Relaxed structures: La4Te7

In La4Te7, one Te atom in 21 (5-fold site) was replaced by Se, Br or I. All runs used one cell of 33 atoms, in which the atoms and the lattice relaxed.

La4Te7 (Cmm2), relaxed in PBEsol:
{"group": "Cmm2", "cell": {"a": 8.856, "b": 8.86, "c": 9.071}, "sites": [["La", "4d", 0.2474, 0, 0.2723], ["La", "4e", 0, 0.2474, 0.7277], ["Te", "2a", 0, 0, 0], ["Te", "4c", 0.25, 0.25, 0], ["Te", "4d", 0.2472, 0.5, 0.6353], ["Te", "4e", 0, 0.2529, 0.3647]]}

La4Te7 (Cmm2), relaxed in r2SCAN+D3(BJ)-ATM:
{"group": "Cmm2", "cell": {"a": 8.977, "b": 8.981, "c": 9.177}, "sites": [["La", "4d", 0.2466, 0, 0.7284], ["La", "4e", 0, 0.2466, 0.2716], ["Te", "2a", 0, 0, 0], ["Te", "4c", 0.25, 0.25, 0], ["Te", "4d", 0.2466, 0.5, 0.3651], ["Te", "4e", 0, 0.2534, 0.6349]]}

La4Te7 (Cmm2), relaxed in HISS:
{"group": "Cmm2", "cell": {"a": 8.976, "b": 8.981, "c": 9.186}, "sites": [["La", "4d", 0.2461, 0, 0.2709], ["La", "4e", 0, 0.2461, 0.7291], ["Te", "2a", 0, 0, 0.0001], ["Te", "4c", 0.25, 0.25, 0], ["Te", "4d", 0.2467, 0.5, 0.634], ["Te", "4e", 0, 0.2533, 0.366]]}

La4Te7 (Cmm2), relaxed in HSE06:
{"group": "Cmm2", "cell": {"a": 8.963, "b": 8.97, "c": 9.184}, "sites": [["La", "4d", 0.2463, 0, 0.2712], ["La", "4e", 0, 0.2463, 0.7288], ["Te", "2a", 0, 0, 0], ["Te", "4c", 0.25, 0.25, 0], ["Te", "4d", 0.2468, 0.5, 0.6342], ["Te", "4e", 0, 0.2532, 0.3658]]}

Se substituting for Te (5-fold site) in La4Te7 (Cmm2), 1 in 21, relaxed in r2SCAN:
33
Lattice="-6.3624 -6.3624 0.007 0.005 0.005 -9.1963 6.3593 -12.7217 0.0035" pbc="T T T"
Te 0.037 -15.918 -9.169
Te -6.342 -6.342 -9.169
Te -3.196 -6.323 -9.172
La -1.567 -14.289 -6.703
La 1.562 -11.157 -6.693
La -1.567 -7.926 -6.706
La 1.565 -4.797 -6.697
La -1.572 -1.572 -6.72
La -4.802 -4.802 -6.553
Te 1.612 -14.338 -5.825
Te -1.614 -11.11 -5.834
Te 4.744 -11.112 -5.835
Te -4.753 -7.978 -5.832
Te 1.612 -7.973 -5.838
Te -1.616 -4.747 -5.829
Te -1.605 -14.341 -3.356
Te -1.62 -7.964 -3.36
Te -1.609 -1.609 -3.372
Te 1.636 -11.13 -3.345
Se -4.751 -4.751 -3.314
Te 1.592 -4.723 -3.349
La 1.575 -14.361 -2.509
La -1.566 -11.156 -2.495
La 4.877 -11.154 -2.521
La 1.566 -7.925 -2.499
La -4.795 -7.845 -2.517
La -1.639 -4.785 -2.512
Te 0.012 -12.742 -0.008
Te 3.191 -12.719 -0.014
Te -0.005 -9.539 -0.002
Te 3.183 -6.365 -0.005
Te -0.02 -6.347 -0.011
Te 0.003 -3.169 -0.018

Se substituting for Te (5-fold site) in La4Te7 (Cmm2), 1 in 21, relaxed in PBEsol:
33
Lattice="-6.2459 -6.2459 0.0089 0.0064 0.0064 -9.0414 6.2441 -12.4901 0.0045" pbc="T T T"
Te 0.039 -15.623 -9.004
Te -6.225 -6.225 -9.005
Te -3.133 -6.205 -9.009
La -1.545 -14.036 -6.58
La 1.543 -10.944 -6.576
La -1.546 -7.789 -6.585
La 1.546 -4.701 -6.58
La -1.551 -1.551 -6.602
La -4.707 -4.707 -6.433
Te 1.58 -14.065 -5.732
Te -1.579 -10.91 -5.74
Te 4.656 -10.914 -5.743
Te -4.67 -7.834 -5.738
Te 1.58 -7.823 -5.744
Te -1.575 -4.664 -5.737
Te -1.571 -14.074 -3.293
Te 1.607 -10.934 -3.28
Te -1.584 -7.815 -3.297
Te 1.557 -4.637 -3.284
Te -1.574 -1.574 -3.312
Se -4.662 -4.662 -3.245
La 1.556 -14.11 -2.469
La -1.545 -10.942 -2.46
La 4.784 -10.944 -2.481
La 1.548 -7.79 -2.465
La -4.7 -7.706 -2.476
La -1.62 -4.688 -2.474
Te -3.121 -12.493 0.002
Te 0.009 -12.506 -0.008
Te 3.13 -12.486 -0.017
Te -0.003 -9.365 -0.002
Te -0.016 -6.235 -0.013
Te 0.004 -3.114 -0.021

Se substituting for Te (5-fold site) in La4Te7 (Cmm2), 1 in 21, relaxed in HISS:
33
Lattice="-6.3286 -6.3286 0.0076 0.0054 0.0054 -9.1611 6.3241 -12.6527 0.0038" pbc="T T T"
Te 0.036 -15.831 -9.131
Te -6.308 -6.308 -9.133
Te -3.178 -6.288 -9.134
La -1.561 -14.213 -6.682
La 1.554 -11.096 -6.674
La -1.56 -7.885 -6.686
La 1.557 -4.77 -6.677
La -1.564 -1.564 -6.703
La -4.776 -4.776 -6.536
Te 1.601 -14.258 -5.796
Te -1.604 -11.052 -5.804
Te 4.719 -11.054 -5.805
Te -4.73 -7.934 -5.802
Te 1.601 -7.929 -5.808
Te -1.605 -4.723 -5.8
Te -1.596 -14.262 -3.35
Te -1.609 -7.92 -3.354
Te -1.598 -1.598 -3.369
Te 1.625 -11.071 -3.339
Se -4.725 -4.725 -3.301
Te 1.582 -4.7 -3.342
La 1.566 -14.283 -2.493
La -1.559 -11.095 -2.479
La 4.848 -11.092 -2.503
La 1.558 -7.883 -2.483
La -4.768 -7.804 -2.499
La -1.63 -4.758 -2.497
Te -3.164 -12.659 0.003
Te 0.012 -12.674 -0.007
Te 3.171 -12.649 -0.015
Te -0.006 -9.488 -0.001
Te -0.021 -6.312 -0.011
Te 0.003 -3.153 -0.019

Se substituting for Te (5-fold site) in La4Te7 (Cmm2), 1 in 21, relaxed in HSE06:
33
Lattice="-6.321 -6.321 0.008 0.0057 0.0057 -9.1591 6.3159 -12.6369 0.004" pbc="T T T"
Te 0.035 -15.808 -9.127
Te -6.301 -6.301 -9.128
Te -3.171 -6.281 -9.131
La -1.56 -14.196 -6.677
La 1.553 -11.081 -6.669
La -1.559 -7.876 -6.681
La 1.556 -4.763 -6.673
La -1.564 -1.564 -6.698
La -4.77 -4.77 -6.533
Te 1.598 -14.238 -5.796
Te -1.602 -11.038 -5.804
Te 4.712 -11.041 -5.806
Te -4.725 -7.925 -5.802
Te 1.599 -7.918 -5.808
Te -1.601 -4.718 -5.8
Te -1.607 -7.91 -3.352
Te -1.596 -1.596 -3.366
Te -1.594 -14.244 -3.348
Te 1.623 -11.058 -3.335
Se -4.719 -4.719 -3.297
Te 1.579 -4.693 -3.339
La 1.565 -14.266 -2.495
La -1.559 -11.08 -2.482
La 4.842 -11.078 -2.504
La 1.557 -7.875 -2.486
La -4.762 -7.795 -2.5
La -1.629 -4.751 -2.499
Te 0.01 -12.656 -0.007
Te 3.165 -12.634 -0.016
Te -0.006 -9.477 -0.001
Te -0.019 -6.306 -0.011
Te 3.16 -6.322 -0.005
Te 0.003 -3.151 -0.02

Br substituting for Te (5-fold site) in La4Te7 (Cmm2), 1 in 21, relaxed in r2SCAN:
33
Lattice="-6.4039 -6.4039 -0.0076 -0.0055 -0.0055 -9.1421 6.404 -12.8079 -0.0038" pbc="T T T"
Te -3.201 -12.807 -9.147
Te -0.013 -12.794 -9.146
Te 3.185 -12.806 -9.144
Te 0.001 -9.605 -9.143
Te 0.014 -6.417 -9.142
Te 0.002 -3.219 -9.14
La -4.845 -4.845 -6.754
La -1.575 -14.384 -6.684
La 1.567 -11.242 -6.667
La -1.577 -7.979 -6.68
La 1.566 -4.837 -6.663
La -1.581 -1.581 -6.678
Te 1.62 -14.479 -5.805
Te -1.631 -11.185 -5.811
Te 4.812 -11.197 -5.797
Te -4.793 -7.996 -5.801
Te 1.623 -8.035 -5.808
Te -1.671 -4.784 -5.801
Te -1.62 -14.444 -3.341
Te 1.633 -11.183 -3.333
Te -1.636 -8.024 -3.337
Br -4.785 -4.785 -3.319
Te 1.625 -4.771 -3.329
Te -1.64 -1.64 -3.325
La 1.564 -14.328 -2.47
La -1.572 -11.23 -2.474
La 4.794 -11.237 -2.464
La -4.833 -8.013 -2.468
La 1.577 -7.976 -2.47
La -1.52 -4.84 -2.467
Te 0.015 -16.012 -0.049
Te -3.204 -6.389 -0.045
Te -0.009 -0.009 -0.035

Br substituting for Te (5-fold site) in La4Te7 (Cmm2), 1 in 21, relaxed in PBEsol:
33
Lattice="-6.2727 -6.2727 -0.0022 -0.0016 -0.0016 -9.0066 6.275 -12.5477 -0.0011" pbc="T T T"
Te -3.135 -12.541 -9.005
Te -0.003 -12.537 -9.008
Te 0.006 -9.41 -9.004
Te 0.01 -6.278 -9.006
La -1.553 -14.099 -6.569
La 1.551 -11.002 -6.552
La -1.551 -7.828 -6.568
La -4.732 -4.732 -6.611
La 1.545 -4.724 -6.551
La -1.557 -1.557 -6.57
Te 1.587 -14.168 -5.723
Te -1.59 -10.96 -5.726
Te 4.713 -10.97 -5.718
Te 1.588 -7.865 -5.725
Te -4.695 -7.835 -5.72
Te -1.621 -4.688 -5.722
Te -1.581 -14.142 -3.28
Te 1.599 -10.962 -3.27
Te -1.594 -7.856 -3.278
Br -4.682 -4.682 -3.263
Te 1.586 -4.676 -3.269
Te -1.595 -1.595 -3.274
La 1.549 -14.063 -2.446
La -1.548 -10.993 -2.444
La 4.703 -10.996 -2.444
La -4.721 -7.845 -2.446
La 1.555 -7.823 -2.442
La -1.516 -4.726 -2.445
Te 0.011 -15.687 -0.028
Te 3.132 -12.542 -0.002
Te -3.139 -6.264 -0.027
Te 0.005 -3.143 -0.001
Te -0.006 -0.006 -0.021

Br substituting for Te (5-fold site) in La4Te7 (Cmm2), 1 in 21, relaxed in HISS:
33
Lattice="-6.3761 -6.3761 -0.0069 -0.005 -0.005 -9.0984 6.3744 -12.7505 -0.0035" pbc="T T T"
Te -3.185 -12.748 -9.103
Te -0.019 -12.731 -9.102
Te 3.162 -12.747 -9.1
Te 0.002 -9.56 -9.099
Te 0.02 -6.393 -9.098
Te 0.004 -3.212 -9.096
La -1.57 -14.322 -6.659
La -1.571 -7.944 -6.656
La -4.825 -4.825 -6.729
La -1.575 -1.575 -6.66
La 1.559 -11.192 -6.64
La 1.559 -4.816 -6.637
Te 1.611 -14.414 -5.772
Te -1.623 -11.137 -5.778
Te 4.791 -11.149 -5.763
Te -4.775 -7.96 -5.766
Te 1.614 -7.997 -5.774
Te -1.663 -4.764 -5.768
Te -1.612 -14.378 -3.331
Te 1.623 -11.133 -3.322
Te -1.628 -7.987 -3.328
Br -4.764 -4.764 -3.296
Te 1.618 -4.752 -3.318
Te -1.631 -1.631 -3.318
La 1.555 -14.262 -2.451
La -1.566 -11.178 -2.456
La 1.573 -7.94 -2.453
La 4.771 -11.186 -2.441
La -4.812 -7.98 -2.445
La -1.512 -4.819 -2.448
Te 0.011 -15.936 -0.047
Te -3.185 -6.363 -0.044
Te -0.009 -0.009 -0.035

Br substituting for Te (5-fold site) in La4Te7 (Cmm2), 1 in 21, relaxed in HSE06:
33
Lattice="-6.3656 -6.3656 -0.0057 -0.0042 -0.0042 -9.1004 6.365 -12.7306 -0.0029" pbc="T T T"
Te -3.182 -12.728 -9.103
Te -0.016 -12.714 -9.103
Te 3.162 -12.727 -9.103
Te 0.003 -9.547 -9.1
Te 0.017 -6.381 -9.1
Te 0.004 -3.203 -9.1
La -1.569 -14.299 -6.655
La -1.568 -7.934 -6.652
La -4.814 -4.814 -6.723
La -1.572 -1.572 -6.658
La 1.559 -11.173 -6.638
La 1.558 -4.806 -6.635
Te 1.609 -14.387 -5.775
Te -1.619 -11.119 -5.779
Te 4.782 -11.131 -5.767
Te 1.612 -7.984 -5.776
Te -4.766 -7.948 -5.77
Te -1.656 -4.756 -5.772
Te -1.609 -14.354 -3.328
Te 1.62 -11.115 -3.319
Te -1.623 -7.974 -3.325
Br -4.754 -4.754 -3.296
Te 1.616 -4.745 -3.317
Te -1.626 -1.626 -3.318
La 1.555 -14.24 -2.456
La -1.564 -11.16 -2.457
La 1.57 -7.929 -2.454
La -1.509 -4.81 -2.453
La 4.762 -11.166 -2.446
La -4.801 -7.968 -2.449
Te 0.009 -15.91 -0.043
Te -3.179 -6.356 -0.04
Te -0.007 -0.007 -0.033

I substituting for Te (5-fold site) in La4Te7 (Cmm2), 1 in 21, relaxed in r2SCAN:
33
Lattice="-6.4212 -6.4212 -0.0097 -0.007 -0.007 -9.1618 6.4204 -12.8416 -0.0049" pbc="T T T"
Te -3.21 -12.842 -9.166
Te -0.028 -12.815 -9.159
Te 3.177 -12.844 -9.152
Te 0 -9.631 -9.161
Te 0.027 -6.448 -9.154
Te -0.002 -3.243 -9.148
La -4.853 -4.853 -6.841
La -1.579 -14.42 -6.691
La 1.57 -11.268 -6.684
La -1.579 -7.999 -6.686
La 1.574 -4.85 -6.679
La -1.579 -1.579 -6.682
Te 1.624 -14.503 -5.827
Te -1.634 -11.213 -5.824
Te 4.819 -11.223 -5.812
Te 1.629 -8.055 -5.819
Te -4.802 -8.022 -5.817
Te -1.662 -4.796 -5.822
I -4.792 -4.792 -3.371
Te -1.631 -14.478 -3.347
Te 1.618 -11.196 -3.347
Te -1.637 -8.051 -3.342
Te 1.646 -4.802 -3.342
Te -1.647 -1.647 -3.324
La 1.557 -14.323 -2.466
La -1.577 -11.26 -2.48
La -4.849 -8.084 -2.455
La 1.581 -7.998 -2.475
La -1.482 -4.864 -2.462
La 4.757 -11.269 -2.45
Te -0.013 -16.037 -0.058
Te -3.196 -6.434 -0.053
Te -0.018 -0.018 -0.045

I substituting for Te (5-fold site) in La4Te7 (Cmm2), 1 in 21, relaxed in PBEsol:
33
Lattice="-6.2879 -6.2879 -0.0075 -0.0054 -0.0054 -9.0263 6.2883 -12.5762 -0.0037" pbc="T T T"
Te -3.148 -12.575 -9.025
Te -0.017 -12.56 -9.021
Te 3.125 -12.581 -9.017
Te 0.001 -9.436 -9.022
Te 0.016 -6.305 -9.017
Te -0.005 -3.163 -9.013
La -4.737 -4.737 -6.704
La -1.558 -14.13 -6.581
La 1.553 -11.025 -6.571
La -1.554 -7.846 -6.577
La 1.551 -4.736 -6.568
La -1.555 -1.555 -6.571
Te 1.589 -14.196 -5.745
Te -1.594 -10.986 -5.741
Te 4.724 -10.991 -5.733
Te -4.703 -7.853 -5.737
Te 1.591 -7.883 -5.738
Te -1.62 -4.699 -5.741
Te -1.592 -14.172 -3.289
Te 1.58 -10.97 -3.289
Te -1.596 -7.881 -3.286
I -4.697 -4.697 -3.32
Te 1.607 -4.708 -3.286
Te -1.603 -1.603 -3.272
La 1.542 -14.051 -2.446
La -1.554 -11.02 -2.45
La 4.661 -11.023 -2.435
La -4.734 -7.916 -2.439
La 1.556 -7.842 -2.446
La -1.475 -4.747 -2.442
Te -0.015 -15.711 -0.048
Te -3.134 -6.303 -0.044
Te -0.014 -0.014 -0.035

I substituting for Te (5-fold site) in La4Te7 (Cmm2), 1 in 21, relaxed in r2SCAN+D3(BJ)-ATM:
33
Lattice="-6.3846 -6.3846 -0.0095 -0.0069 -0.0069 -9.1208 6.3831 -12.7677 -0.0048" pbc="T T T"
Te -3.193 -12.768 -9.125
Te 3.164 -12.772 -9.111
Te -0.027 -12.742 -9.117
Te 0 -9.576 -9.12
Te 0.026 -6.41 -9.113
Te -0.005 -3.219 -9.106
La -4.82 -4.82 -6.802
La -1.574 -14.342 -6.662
La 1.566 -11.199 -6.653
La -1.574 -7.958 -6.657
La 1.568 -4.817 -6.648
La -1.575 -1.575 -6.648
Te 1.613 -14.419 -5.8
Te 4.792 -11.158 -5.787
Te -1.624 -11.149 -5.8
Te -4.775 -7.976 -5.792
Te 1.618 -8.008 -5.795
Te -1.651 -4.77 -5.795
I -4.766 -4.766 -3.355
Te -1.621 -14.394 -3.332
Te 1.607 -11.133 -3.332
Te -1.627 -8.004 -3.327
Te 1.634 -4.776 -3.327
Te -1.636 -1.636 -3.308
La 1.552 -14.249 -2.456
La -1.573 -11.192 -2.47
La 1.575 -7.956 -2.466
La -1.481 -4.831 -2.451
La 4.728 -11.199 -2.444
La -4.816 -8.04 -2.449
Te -0.013 -15.95 -0.056
Te -3.182 -6.397 -0.051
Te -0.018 -0.018 -0.042

I substituting for Te (5-fold site) in La4Te7 (Cmm2), 1 in 21, relaxed in HISS:
33
Lattice="-6.3927 -6.3927 -0.01 -0.0072 -0.0072 -9.1169 6.3899 -12.7826 -0.005" pbc="T T T"
Te -3.19 -12.781 -9.122
Te 3.155 -12.786 -9.106
Te -0.034 -12.745 -9.114
Te 0.002 -9.58 -9.117
Te 0.037 -6.424 -9.109
Te -0.004 -3.235 -9.101
La -4.834 -4.834 -6.812
La -1.571 -14.357 -6.669
La 1.561 -11.215 -6.656
La -1.574 -7.961 -6.664
La 1.568 -4.829 -6.651
La -1.575 -1.575 -6.657
Te 1.613 -14.438 -5.791
Te -1.626 -11.163 -5.792
Te 4.797 -11.175 -5.777
Te -4.785 -7.985 -5.782
Te 1.62 -8.016 -5.787
Te -1.655 -4.777 -5.786
I -4.774 -4.774 -3.357
Te -1.622 -14.411 -3.339
Te 1.608 -11.145 -3.336
Te -1.628 -8.012 -3.334
Te 1.637 -4.782 -3.331
Te -1.64 -1.64 -3.313
La -1.57 -11.205 -2.465
La 1.578 -7.96 -2.46
La 1.546 -14.258 -2.445
La 4.734 -11.218 -2.429
La -4.828 -8.049 -2.434
La -1.476 -4.844 -2.44
Te -0.015 -15.966 -0.06
Te -3.183 -6.405 -0.055
Te -0.024 -0.024 -0.045

I substituting for Te (5-fold site) in La4Te7 (Cmm2), 1 in 21, relaxed in HSE06:
33
Lattice="-6.3814 -6.3814 -0.0094 -0.0068 -0.0068 -9.1192 6.3782 -12.7596 -0.0047" pbc="T T T"
Te -3.189 -12.759 -9.123
Te 3.157 -12.764 -9.109
Te -0.03 -12.729 -9.115
Te 0.001 -9.567 -9.118
Te 0.03 -6.408 -9.111
Te -0.004 -3.222 -9.105
La -4.822 -4.822 -6.806
La -1.571 -14.331 -6.666
La 1.56 -11.194 -6.655
La -1.571 -7.95 -6.662
La 1.565 -4.818 -6.651
La -1.572 -1.572 -6.654
Te 1.61 -14.41 -5.795
Te 4.788 -11.153 -5.781
Te -1.623 -11.143 -5.793
Te -4.775 -7.971 -5.786
Te 1.616 -8.001 -5.789
Te -1.651 -4.768 -5.79
I -4.765 -4.765 -3.358
Te -1.62 -14.384 -3.337
Te 1.604 -11.125 -3.335
Te -1.625 -7.998 -3.332
Te 1.634 -4.774 -3.33
Te -1.634 -1.634 -3.314
La 1.546 -14.234 -2.451
La -1.569 -11.186 -2.465
La 1.573 -7.948 -2.461
La 4.724 -11.194 -2.437
La -4.816 -8.035 -2.442
La -1.475 -4.833 -2.446
Te -0.016 -15.939 -0.057
Te -3.18 -6.394 -0.053
Te -0.021 -0.021 -0.043
